Relaxed structures: amorphous SiO2/HfO2 with an oxide layer of 50% Ge and 50% Tb

Each slab has the added oxide between SiO2 below and HfO2 above. Learned potentials melted, quenched and relaxed it. DFT then relaxed only its middle, for up to 12 steps.

A slab (Ge4Hf24O110Si24Tb4), relaxed in r2SCAN:
166
Lattice="10.5 0 0 0 10.5 0 0 0 29" pbc="T T F"
O 9.397 2.346 5.121
O 8.346 4.826 5.128
O 0.727 4.237 5.154
Si 9.644 3.925 5.523
O 1.41 1.772 5.591
O 10.32 10.194 5.612
O 6.551 6.678 5.734
O 3.377 3.662 5.798
Si 10.37 1.303 5.907
Si 1.814 3.294 6.001
O 2.364 9.515 6.116
Si 7.235 5.285 6.245
O 4.699 8.564 6.34
O 6.019 4.172 6.389
Si 0.819 9.331 6.567
O 4.219 6.012 6.659
Si 5.361 7.169 6.726
Si 4.443 4.417 6.782
O 0.429 7.787 6.895
O 9.6 4.135 7.11
Si 3.451 9.07 7.244
O 9.992 1.498 7.489
O 1.483 3.366 7.599
O 7.773 5.666 7.754
O 2.749 7.837 8.082
O 0.869 9.965 8.067
Si 0.24 4.218 8.228
Si 1.226 7.245 8.243
O 4.053 10.207 8.247
O 4.112 3.984 8.307
O 0.948 5.666 8.34
O 5.928 7.349 8.254
Si 10.428 0.563 8.742
Si 7.297 6.744 8.854
O 8.191 8.076 9.119
O 9.037 0.004 9.274
O 6.45 10.15 9.354
Si 4.941 0.19 9.509
O 4.897 1.798 9.578
O 10.062 3.704 9.603
Si 4.106 3.212 9.71
O 0.701 7.825 9.662
Si 7.879 9.539 9.746
O 0.738 1.145 9.996
O 2.573 2.964 10.138
O 7.224 5.949 10.232
O 4.739 4.162 10.821
O 4.341 10.065 10.887
Si 1.592 2.068 11.023
Si 9.637 3.408 11.174
Si 1.087 7.83 11.214
O 7.998 9.463 11.377
O 8.624 2.248 11.589
O 1.842 6.492 11.648
O 2.039 9.075 11.631
Si 7.719 5.651 11.742
O 9.129 4.849 11.764
O 0.573 2.988 11.875
Si 3.148 10.171 11.943
O 2.466 1.117 12.003
O 10.212 8.005 12.027
Si 4.979 4.561 12.368
O 6.574 4.813 12.441
Si 8.704 8.411 12.419
O 7.86 7.056 12.527
O 4.1 5.881 12.752
Si 2.52 6.069 13.08
O 5.959 0.638 13.157
Tb 8.074 0.874 13.227
O 4.674 3.392 13.406
O 3.734 9.825 13.523
O 1.757 4.881 13.746
O 8.781 9.245 13.769
O 2.277 7.363 14.116
Si 5.075 0.187 14.388
O 1.129 9.764 14.509
Ge 2.661 8.911 14.739
O 1.614 2.049 14.9
O 7.401 2.114 15.003
Tb 0.261 4.125 15.047
Hf 5.711 3.253 15.085
O 6.44 4.983 15.105
O 9.502 0.954 15.228
O 4.334 1.372 15.206
O 9.567 5.971 15.271
Tb 10.105 8.029 15.307
O 5.718 9.639 15.389
Ge 0.711 0.711 15.495
O 3.299 9.038 16.302
Tb 7.518 6.187 16.402
Ge 8.374 1.784 16.544
Hf 2.992 2.182 16.625
O 1.757 3.902 16.579
O 8.389 8.408 16.569
O 4.586 3.497 16.718
O 9.26 3.288 16.792
O 0.761 8.619 17.011
O 1.392 0.755 17.106
O 5.781 7.235 17.143
Hf 5.256 9.012 17.303
O 6.983 1.791 17.606
O 9.305 0.466 17.845
O 3.722 0.579 17.95
Ge 8.503 9.342 18.045
O 7.039 4.763 18.092
O 3.345 5.621 18.235
O 10.36 5.603 18.186
Hf 2.078 9.451 18.178
O 6.825 9.785 18.42
Hf 1.61 4.494 18.453
Hf 5.099 4.385 18.581
O 2.977 2.994 18.697
Hf 8.87 4.153 18.791
O 3.875 8.51 18.764
O 0.274 3.106 19.165
O 9.177 8.279 19.21
Hf 6.874 1.153 19.615
O 5.353 2.674 19.612
O 1.558 8.037 19.608
Hf 10.175 1.309 19.767
Hf 3.644 1.43 19.785
O 8.432 2.544 19.825
Hf 3.347 6.856 19.816
Hf 10.35 6.872 19.828
O 1.63 0.403 19.917
O 4.932 5.543 20.216
O 8.597 0.139 20.302
O 5.155 0.215 20.288
O 8.871 5.452 20.278
O 1.647 5.564 20.262
O 3.377 1.431 21.897
O 6.877 1.433 21.898
O 10.371 1.435 21.899
O 3.376 6.683 21.909
O 6.878 6.685 21.91
O 10.369 6.686 21.911
O 3.379 4.158 22.101
O 6.88 4.158 22.102
O 10.379 4.16 22.105
O 3.378 9.404 22.094
O 6.879 9.405 22.097
O 10.378 9.407 22.097
Hf 1.628 0.02 22.38
Hf 5.13 0.019 22.38
Hf 8.628 0.023 22.383
Hf 1.629 5.272 22.394
Hf 5.13 5.271 22.394
Hf 8.628 5.276 22.397
Hf 3.379 2.682 23.483
Hf 6.88 2.682 23.485
Hf 10.379 2.684 23.486
Hf 3.378 7.938 23.489
Hf 6.878 7.937 23.492
Hf 10.377 7.939 23.493
O 1.627 1.39 23.851
O 5.128 1.389 23.852
O 8.627 1.39 23.858
O 1.632 3.83 23.917
O 5.129 3.829 23.916
O 8.63 3.831 23.918
O 1.626 6.643 23.864
O 5.127 6.642 23.866
O 8.626 6.643 23.872
O 1.629 9.085 23.911
O 5.127 9.085 23.912
O 8.629 9.086 23.914

A slab (Ge4Hf24O110Si24Tb4), relaxed in r2SCAN:
166
Lattice="10.5 0 0 0 10.5 0 0 0 29" pbc="T T F"
O 9.19 0.723 5.089
O 6.332 1.3 5.069
O 3.861 0.31 5.232
O 1.359 10.039 5.315
O 3.289 8.157 5.495
O 3.444 5.372 5.648
Si 7.74 1.018 5.843
Si 4.929 1.329 5.922
Si 2.856 9.693 5.878
Si 10.483 0.13 5.96
O 4.402 2.863 6.002
Si 3.821 6.833 6.274
O 5.456 6.79 6.292
O 1.947 3.514 6.647
Si 3.469 4.04 6.598
O 7.414 4.981 6.561
O 7.447 10.14 6.625
O 8.003 7.577 6.658
O 0.426 1.409 6.83
O 7.867 2.301 6.829
O 9.841 3.925 6.796
O 9.927 9.384 6.834
Si 6.879 6.454 6.986
Si 0.567 2.962 7.222
Si 8.284 3.799 7.257
Si 8.409 9.022 7.263
O 5.157 0.792 7.456
O 3.045 9.826 7.508
O 3.082 6.84 7.753
O 3.98 4.497 8.103
O 5.314 8.679 8.276
Si 4.472 10.071 8.281
O 6.716 6.516 8.605
O 0.556 2.949 8.84
O 8.104 3.951 8.849
Si 3.452 5.815 8.91
O 8.279 9.181 8.855
Si 5.751 7.555 9.387
O 2.091 5.492 9.682
O 4.379 0.048 9.799
O 4.498 6.632 9.862
O 2.426 1.716 10.272
Si 0.965 2.387 10.303
Si 7.613 3.958 10.431
Si 8.097 8.866 10.418
O 6.614 8.223 10.587
Si 3.248 0.446 10.891
O 10.323 1.39 10.893
O 6.085 4.369 10.942
O 9.259 7.758 10.911
O 7.924 2.481 11.043
O 8.672 5.054 11.036
O 2.215 9.742 10.999
O 8.277 10.277 11.144
Si 1.863 5.038 11.217
O 1.065 3.659 11.306
Si 8.842 1.248 11.566
O 0.652 6.151 11.647
Si 9.456 6.275 11.683
O 3.384 4.997 11.798
Tb 0.994 8.473 12.023
Si 5.028 4.948 12.137
O 4.051 0.763 12.26
O 5.525 6.475 12.437
O 8.914 1.202 13.175
O 9.044 6.513 13.196
O 10.063 9.369 13.442
O 5.072 4.107 13.49
O 2.331 7.884 13.478
O 2.386 2.068 13.659
O 7.304 8.448 13.653
Si 3.665 1.085 13.824
Ge 6.085 7.224 13.917
Si 9.602 0.277 14.326
O 0.162 3.861 14.346
Ge 8.899 8.291 14.438
O 4.932 1.674 14.643
O 3.25 10.17 14.552
O 7.465 3.21 14.743
Si 3.1 8.562 14.698
O 4.63 7.878 14.765
Ge 1.193 2.588 14.867
Ge 5.765 3.212 14.874
Tb 8.778 4.902 14.906
O 0.258 1.071 15.051
O 6.621 6.131 15.125
O 8.752 9.862 15.387
O 9.759 7.201 15.474
O 2.389 8.108 16.102
O 2.418 5.312 16.248
O 2.166 2.642 16.294
O 5.317 4.036 16.372
Tb 4.45 6.122 16.368
Hf 0.808 6.377 16.645
O 9.887 4.947 16.811
Hf 2.386 3.696 17.942
O 4.579 7.693 18.014
O 7.451 5.2 18.149
O 0.336 7.828 18.056
O 0.435 10.471 18.115
O 7.574 2.715 18.224
O 7.613 7.994 18.244
Tb 2.328 9.283 18.17
O 4.256 10.349 18.153
O 7.575 10.494 18.176
O 4.143 2.61 18.256
O 0.456 2.862 18.298
O 3.989 5.144 18.424
Hf 5.815 3.921 18.537
Hf 9.192 3.964 18.488
Hf 9.268 9.385 18.531
O 1.317 5.465 18.553
Hf 5.931 9.322 18.597
Hf 4.057 1.28 19.73
Hf 0.598 1.389 19.695
Hf 7.586 6.577 19.664
Hf 4.267 6.672 19.739
Hf 7.584 1.368 19.761
O 9.37 5.494 19.823
Hf 0.495 6.752 19.805
O 2.311 0.239 19.881
O 9.317 0.223 20.031
O 5.874 5.449 20.026
O 2.394 7.722 20.043
O 5.871 0.191 20.081
O 2.334 2.794 20.104
O 5.867 2.727 20.202
O 9.275 2.751 20.219
O 5.842 8.005 20.213
O 9.367 8.05 20.185
O 0.6 1.593 21.858
O 4.096 1.593 21.86
O 7.599 1.593 21.859
O 0.6 6.843 21.862
O 4.097 6.842 21.863
O 7.596 6.844 21.863
O 0.597 4.114 22.051
O 4.098 4.115 22.055
O 7.598 4.115 22.053
O 0.597 9.364 22.053
O 4.101 9.367 22.052
O 7.597 9.364 22.056
Hf 2.347 2.997 22.343
Hf 5.847 2.998 22.344
Hf 9.348 2.997 22.343
Hf 2.349 8.247 22.346
Hf 5.846 8.246 22.349
Hf 9.348 8.247 22.348
Hf 0.598 0.332 23.439
Hf 4.099 0.332 23.441
Hf 7.598 0.33 23.442
Hf 0.598 5.58 23.441
Hf 4.097 5.581 23.444
Hf 7.598 5.581 23.442
O 2.346 1.621 23.816
O 5.849 1.615 23.811
O 9.347 1.617 23.812
O 2.347 6.871 23.819
O 5.845 6.866 23.819
O 9.348 6.868 23.816
O 2.345 4.429 23.87
O 5.849 4.426 23.873
O 9.348 4.427 23.871
O 2.349 9.681 23.869
O 5.847 9.675 23.878
O 9.348 9.677 23.874

A slab (Ge4Hf24O110Si24Tb4), relaxed in r2SCAN:
166
Lattice="10.5 0 0 0 10.5 0 0 0 29" pbc="T T F"
O 3.067 4.83 5.121
O 5.625 4.54 5.241
O 4.667 7.1 5.189
O 2.52 8.545 5.316
O 5.421 1.825 5.501
O 1.335 2.779 5.53
Si 4.436 5.567 5.635
O 4.965 9.688 5.633
O 0.708 10.421 5.573
O 0.04 7.7 5.651
O 9.241 5.176 5.761
Si 4.02 8.399 5.925
O 3.071 0.876 6.022
O 7.597 3.036 6
Si 1.106 8.886 6.033
Si 1.522 1.25 6.136
Si 5.995 3.208 6.106
Si 2.011 4.146 6.163
Si 4.64 0.647 6.267
Si 10.241 6.297 6.428
O 1.077 5.396 6.617
Si 8.636 4.002 6.731
O 4.352 5.691 7.255
O 9.753 3.099 7.471
O 2.792 3.655 7.516
O 5.402 3.393 7.63
O 3.855 8.33 7.555
O 1.115 1.322 7.681
O 1.316 8.785 7.66
O 9.558 6.74 7.848
O 5.012 0.699 7.851
O 7.817 4.798 7.887
Si 4.153 4.334 8.114
Si 10.461 2.067 8.489
Si 2.661 8.774 8.577
Si 8.626 5.834 8.816
Si 4.385 0.637 9.303
O 3.161 10.092 9.341
O 9.642 1.088 9.474
O 0.716 3.115 9.532
O 3.606 1.984 9.645
O 4.155 4.415 9.726
O 7.577 6.739 9.68
O 2.655 7.722 9.778
O 9.361 4.909 9.899
O 1.318 5.67 10.021
O 5.679 0.541 10.269
Si 0.324 4.462 10.296
Si 3.931 3.121 10.712
Si 2.177 6.71 10.895
Si 9.314 1.212 11.087
O 7.893 2.082 11.086
Si 7.267 7.129 11.255
Si 6.371 1.508 11.389
O 7.099 8.726 11.415
O 5.295 2.747 11.555
O 3.316 5.828 11.634
O 2.655 3.098 11.701
O 5.785 6.603 11.759
O 9 10.341 11.836
O 0.141 1.785 11.878
O 0.324 4.255 11.946
O 1.408 7.513 12.099
O 8.433 6.538 12.162
Si 1.204 2.897 12.445
Si 4.529 6.187 12.641
Si 7.64 9.744 12.561
O 6.58 0.535 12.663
Tb 9.488 5.372 13.533
O 4.966 4.915 13.572
O 3.743 7.214 13.664
Ge 1.939 7.328 13.776
O 1.52 2.959 13.982
O 7.88 9.148 13.987
O 7.571 4.697 14.369
O 0.793 6.206 14.44
Si 6.028 4.93 14.846
O 2.056 8.548 15.04
Tb 3.513 3.106 15.079
O 2.946 5.171 15.527
O 5.087 8.962 15.535
O 5.817 3.502 15.604
O 9.798 4.366 15.639
O 5.868 6.203 15.803
O 3.46 1.074 15.989
Tb 7.774 9.501 16.125
Hf 8.024 3.549 16.177
Tb 3.908 7.112 16.209
O 9.896 9.037 16.224
Hf 1.16 4.813 16.336
Ge 4.719 10.417 16.298
O 6.266 0.758 16.522
Ge 0.998 8.631 16.51
O 8.83 1.892 16.777
O 2.1 3.032 16.793
O 1.377 6.955 17.164
O 7.381 8.011 17.628
O 1.906 9.582 17.639
O 7.607 4.672 17.689
Hf 2.695 1.492 18.068
O 4.456 5.322 18.065
O 4.612 7.828 18.1
O 4.372 10.448 18.089
O 0.864 4.818 18.306
Hf 6.219 6.497 18.361
O 7.92 10.358 18.414
O 0.757 1.049 18.489
Hf 6.173 1.152 18.605
O 4.587 2.465 18.615
Hf 9.296 1.395 18.692
O 7.511 2.483 19.217
Hf 1.089 6.689 19.273
O 10.217 8.15 19.317
O 8.075 6.48 19.398
O 2.357 2.92 19.616
Hf 4.199 4.189 19.589
Hf 8.067 8.551 19.557
O 9.868 3.06 19.74
Hf 8.185 4.476 19.68
Hf 4.366 9.031 19.688
Hf 1.045 9.766 19.651
O 2.416 8.09 19.819
Ge 0.926 3.925 19.94
O 6.146 7.945 20
O 2.808 0.161 20.115
O 6.117 4.995 20.082
O 9.699 0.034 20.233
O 5.902 0.071 20.198
O 2.483 5.342 20.22
O 10.107 5.414 20.263
O 0.955 4.105 21.836
O 4.452 4.104 21.838
O 7.952 4.104 21.836
O 0.954 9.355 21.834
O 4.452 9.354 21.836
O 7.954 9.355 21.833
O 0.955 1.382 22.029
O 4.454 1.381 22.03
O 7.953 1.381 22.029
O 0.955 6.632 22.03
O 4.454 6.63 22.033
O 7.955 6.631 22.029
Hf 2.704 0.269 22.319
Hf 6.203 0.268 22.318
Hf 9.704 0.269 22.318
Hf 2.703 5.518 22.321
Hf 6.204 5.517 22.321
Hf 9.704 5.518 22.32
Hf 0.955 2.853 23.419
Hf 4.454 2.853 23.42
Hf 7.954 2.853 23.419
Hf 0.954 8.105 23.419
Hf 4.455 8.104 23.42
Hf 7.955 8.104 23.417
O 2.705 1.706 23.844
O 6.204 1.708 23.844
O 9.703 1.706 23.843
O 2.701 4.148 23.796
O 6.204 4.149 23.795
O 9.704 4.147 23.792
O 2.704 6.957 23.845
O 6.205 6.959 23.843
O 9.704 6.957 23.844
O 2.702 9.399 23.793
O 6.205 9.399 23.792
O 9.702 9.398 23.79

A slab (Ge4Hf24O110Si24Tb4), relaxed in r2SCAN:
166
Lattice="10.5 0 0 0 10.5 0 0 0 29" pbc="T T F"
O 4.816 9.271 5.079
O 5.303 1.534 5.205
O 2.946 6.941 5.302
O 7.318 10.379 5.29
O 1.127 8.597 5.393
O 5.71 4.229 5.506
Si 5.718 0.02 5.653
O 1.994 0.681 5.723
O 5.503 6.865 5.787
Si 4.252 7.87 5.795
O 0.053 6.23 5.869
O 7.854 5.862 6.005
Si 1.434 7.113 5.988
O 9.991 10.393 5.996
Si 5.011 2.874 6.087
O 3.381 3.003 6.053
O 0.699 2.908 6.163
Si 1.025 9.971 6.222
Si 8.499 0.38 6.302
O 8.59 2.023 6.28
Si 6.28 5.552 6.294
Si 2.096 2.129 6.479
Si 9.253 5.872 6.837
Si 9.8 2.844 7.01
O 5.594 0.103 7.276
O 3.852 8.416 7.262
O 9.397 4.352 7.376
O 5.571 2.79 7.632
O 1.685 7.072 7.608
O 8.112 10.235 7.745
O 1.512 9.627 7.752
O 6.005 5.307 7.895
O 2.183 1.842 8.083
O 9.069 6.907 8.101
Si 2.499 8.381 8.143
O 10.091 1.973 8.346
Si 6.66 10.375 8.458
Si 5.738 3.947 8.771
Si 0.963 2.153 9.175
O 6.515 8.992 9.323
O 0.893 3.732 9.524
O 6.543 1.02 9.637
O 7.05 3.567 9.649
O 4.519 4.096 9.748
Si 9.188 6.962 9.707
O 2.861 8.483 9.679
O 2.562 5.514 10.095
O 9.17 8.569 10.091
O 10.354 6.026 10.314
O 7.68 6.765 10.387
Si 1.107 5.004 10.479
Si 7.53 8.421 10.451
O 0.759 1.366 10.605
Si 7.113 2.23 10.562
Si 3.995 5.208 10.804
O 8.633 1.893 10.943
O 4.515 6.736 10.889
Si 3.276 7.837 11.1
Si 10.002 1.437 11.669
O 1.986 7.272 11.854
O 7.291 9.149 11.874
O 6.305 2.59 11.963
O 1.318 4.525 12.012
O 3.907 8.969 12.057
O 4.269 4.437 12.225
O 9.784 0.045 12.438
O 10.244 2.558 12.843
Si 5.414 3.545 12.992
Ge 8.594 9.411 13.026
Si 0.696 3.801 13.319
Tb 0.773 6.995 13.545
O 9.454 8.044 13.539
Si 4.147 8.661 13.632
O 6.386 4.612 13.815
O 5.107 7.358 13.817
O 10.196 4.958 13.864
O 4.759 2.55 14.098
O 4.702 10.041 14.21
O 1.761 3.358 14.4
O 2.72 8.253 14.408
O 7.691 10.067 14.425
Tb 8.443 3.912 14.825
Hf 5.821 0.936 15.042
Hf 5.765 6.162 15.231
O 7.258 2.28 15.537
O 7.273 7.38 15.687
O 1.221 6.773 15.779
Ge 7.522 9.067 15.942
Tb 3.12 3.053 16.001
Ge 2.585 7.939 16.234
O 4.721 4.638 16.314
O 7.322 4.904 16.347
O 4.248 7.146 16.358
O 6.14 10.001 16.508
O 4.754 1.621 16.634
O 9.847 4.563 16.593
O 1.844 9.477 16.654
Ge 0.721 5.563 16.99
O 8.753 9.328 17.114
O 2.216 4.716 17.282
Tb 6.249 3.202 17.485
O 2.508 1.734 17.891
Hf 8.348 5.415 18.011
Hf 4.081 5.742 18.026
O 2.529 7.158 18.02
O 10.126 6.514 18.089
Hf 1.3 0.111 18.228
O 9.93 1.04 18.183
O 6.278 6.153 18.278
Hf 4.792 0.36 18.401
O 6.608 1.322 18.448
Hf 8.058 0.003 18.684
O 8.36 3.657 18.784
O 4.225 3.908 18.856
O 3.168 9.722 18.927
O 5.945 9.325 19.016
O 0.754 9.056 19.429
O 0.982 3.705 19.62
Hf 9.91 2.468 19.694
Hf 2.732 2.723 19.713
Hf 6.466 7.597 19.74
Hf 9.93 7.639 19.804
Hf 2.612 8.032 19.815
O 8.256 8.819 19.805
O 8.21 6.336 20.033
O 4.431 6.831 19.986
O 4.337 1.316 20.073
O 1.19 1.198 20.161
O 8.454 1.116 20.286
O 1.154 6.649 20.312
O 6.37 2.447 21.846
O 2.874 2.451 21.844
O 9.875 2.446 21.851
O 2.877 7.701 21.852
O 6.372 7.697 21.855
O 9.871 7.697 21.855
O 2.869 5.174 22.047
O 6.37 5.173 22.046
O 9.875 5.17 22.046
O 2.87 10.425 22.05
O 6.373 10.42 22.045
O 9.872 10.421 22.041
Hf 1.121 1.037 22.331
Hf 4.623 1.035 22.332
Hf 8.121 1.036 22.332
Hf 1.122 6.285 22.339
Hf 4.621 6.287 22.34
Hf 8.124 6.287 22.337
Hf 2.871 3.698 23.432
Hf 6.37 3.7 23.43
Hf 9.872 3.7 23.433
Hf 6.373 8.949 23.437
Hf 2.871 8.951 23.436
Hf 9.872 8.953 23.434
O 1.129 2.405 23.805
O 4.623 2.405 23.804
O 8.115 2.408 23.802
O 1.128 7.657 23.808
O 4.622 7.654 23.814
O 8.124 7.657 23.81
O 1.12 4.845 23.865
O 4.618 4.845 23.86
O 8.123 4.847 23.857
O 1.117 10.098 23.859
O 4.623 10.094 23.858
O 8.123 10.098 23.858

A slab (Ge4Hf24O110Si24Tb4), relaxed in r2SCAN:
166
Lattice="10.5 0 0 0 10.5 0 0 0 29" pbc="T T F"
O 3.835 1.949 5.163
O 5.42 7.312 5.161
O 4.566 9.791 5.245
O 7.179 9.641 5.323
O 4.214 4.76 5.41
O 2.009 0.063 5.596
O 2.869 7.014 5.7
O 0.617 8.298 5.653
Si 5.799 8.831 5.728
O 9.753 10.49 5.654
Si 3.579 0.453 5.806
O 0.619 5.64 5.789
Si 4.319 6.324 5.905
O 7.817 1.751 6.012
Si 3.627 3.347 6.008
Si 8.202 0.136 6.135
O 2.006 3.444 6.186
Si 1.352 7.005 6.249
Si 0.658 9.84 6.151
O 9.778 3.491 6.296
Si 0.667 4.243 6.619
Si 8.435 2.931 6.997
O 5.976 8.555 7.321
O 3.978 0.544 7.384
O 4.425 3.103 7.404
O 7.401 4.099 7.519
O 4.625 6.351 7.508
O 8.092 10.269 7.729
O 0.725 9.852 7.76
O 1.272 7.04 7.882
Si 4.677 1.736 8.242
O 0.771 4.534 8.217
Si 5.634 7.336 8.334
O 8.822 2.155 8.363
O 6.238 1.427 8.566
Si 7.788 0.97 8.778
O 6.863 6.361 8.783
Si 7.203 4.808 8.95
Si 1.378 5.863 8.977
Si 1.053 9.962 9.362
O 3.629 2.016 9.526
O 2.88 5.885 9.625
O 6.002 4.039 9.73
O 4.888 7.611 9.736
O 1.165 1.037 9.814
O 8.48 4.617 9.921
O 2.463 9.367 9.947
O 10.409 9.103 10.123
O 7.874 0.341 10.231
O 0.453 5.967 10.287
Si 2.249 2.088 10.426
O 1.404 3.468 10.629
Si 3.944 6.607 10.621
Si 5.671 4.137 11.308
O 4.468 10.383 11.325
O 8.602 2.408 11.365
Si 8.513 3.98 11.418
Si 0.749 4.781 11.361
Si 3.172 9.366 11.429
O 4.681 5.407 11.454
Si 9.703 8.986 11.587
Si 8.308 0.865 11.708
O 3.376 7.716 11.697
O 8.187 8.396 11.651
O 5.226 2.668 11.787
O 2.828 1.788 11.963
O 9.653 0.06 12.107
O 7.089 4.464 12.142
O 9.832 4.562 12.125
Si 4.43 1.293 12.19
O 1.806 5.299 12.432
O 10.36 8.063 12.75
O 7.152 0.624 12.789
O 2.337 9.716 12.773
Hf 8.13 7.843 13.599
O 4.626 0.945 13.734
Tb 1.84 7.614 13.71
O 8.591 2.902 14.125
O 6.507 6.91 14.064
Hf 2.287 4.509 14.21
O 3.537 6.042 14.239
Tb 2.415 0.932 14.492
O 1.093 2.834 14.558
Hf 6.734 0.651 14.721
Tb 7.515 4.677 14.721
O 8.963 6.472 14.779
O 8.374 9.405 14.787
O 3.61 3.174 14.896
O 1.107 5.8 15.09
O 0.314 0.486 15.393
O 6.255 2.52 15.406
Hf 9.823 2.474 15.549
O 2.827 8.381 15.465
O 5.667 9.555 15.469
Tb 4.788 7.111 15.606
O 0.252 8.19 15.845
Ge 9.756 9.678 15.941
O 8.261 1.061 15.993
Ge 4.928 3.447 15.991
O 5.675 5.028 15.997
Ge 10.159 6.05 16.015
O 9.35 4.46 16.156
O 3.484 0.615 16.497
Ge 4.839 10.018 16.982
O 3.104 6.186 17.338
Hf 2.051 7.986 17.286
O 4.267 3.154 17.579
O 0.324 6.418 17.617
O 9.213 9.773 17.617
O 9.667 2.293 17.682
O 4.13 8.586 17.659
O 6.114 0.357 17.802
O 1.395 9.821 17.945
O 1.673 2.949 18.002
Hf 8.034 1.092 18.084
Hf 2.414 1.079 18.262
Hf 2.896 4.605 18.482
O 7.03 2.585 19.018
O 3.929 1.109 19.438
Hf 0.002 2.958 19.411
Hf 5.16 2.645 19.453
Hf 10.373 9.651 19.453
O 9.371 4.562 19.587
Hf 10.252 6.382 19.613
O 1.329 7.864 19.662
O 9.066 0.761 19.767
O 4.302 4.394 19.775
O 9.183 8.015 19.756
O 1.19 1.038 19.868
O 1.442 4.614 19.875
O 0.395 2.73 21.542
O 5.641 2.746 21.541
O 0.399 6.233 21.544
O 5.644 6.236 21.541
O 0.392 9.739 21.537
O 5.643 9.734 21.534
O 2.92 2.74 21.741
O 8.169 2.74 21.736
O 2.922 6.237 21.737
O 8.174 6.234 21.731
O 2.92 9.739 21.729
O 8.166 9.735 21.74
Hf 1.804 0.988 22.023
Hf 7.057 0.988 22.023
Hf 1.807 4.488 22.029
Hf 7.053 4.488 22.026
Hf 1.807 7.988 22.021
Hf 7.056 7.983 22.022
Hf 4.391 2.739 23.127
Hf 9.641 2.735 23.125
Hf 4.392 6.238 23.127
Hf 9.64 6.234 23.124
Hf 4.39 9.737 23.117
Hf 9.643 9.735 23.122
O 0.434 0.983 23.497
O 3.243 0.986 23.548
O 5.683 0.989 23.489
O 0.433 4.483 23.498
O 5.684 4.491 23.501
O 0.434 7.99 23.491
O 3.243 7.992 23.548
O 5.684 7.988 23.494
O 8.494 0.988 23.55
O 3.243 4.491 23.558
O 8.492 4.488 23.552
O 8.494 7.981 23.55
